Relaxed crystal structures

Y3Fe (Pnma), no spin, relaxed in r2SCAN:
{"group": "Pnma", "cell": {"a": 7.039, "b": 9.216, "c": 6.357}, "sites": [["Y", "4c", 0.0563, 0.25, 0.1354], ["Y", "8d", 0.1728, 0.068, 0.6724], ["Fe", "4c", 0.3921, 0.25, 0.9734]]}

Y3Ge (Pnma), no spin, relaxed in r2SCAN:
{"group": "Pnma", "cell": {"a": 7.725, "b": 9.268, "c": 6.361}, "sites": [["Y", "4c", 0.0306, 0.25, 0.1328], ["Y", "8d", 0.1771, 0.0573, 0.6506], ["Ge", "4c", 0.3767, 0.25, 0.9337]]}

Y3Si (Pnma), relaxed in r2SCAN:
{"group": "Pnma", "cell": {"a": 7.669, "b": 9.226, "c": 6.348}, "sites": [["Y", "4c", 0.0331, 0.25, 0.1347], ["Y", "8d", 0.1769, 0.0578, 0.6516], ["Si", "4c", 0.376, 0.25, 0.9346]]}

Y3Au (Pnma), relaxed in r2SCAN:
{"group": "Pnma", "cell": {"a": 7.11, "b": 9.91, "c": 6.605}, "sites": [["Y", "4c", 0.021, 0.25, 0.1313], ["Y", "8d", 0.1834, 0.0596, 0.6836], ["Au", "4c", 0.3946, 0.25, 0.9485]]}
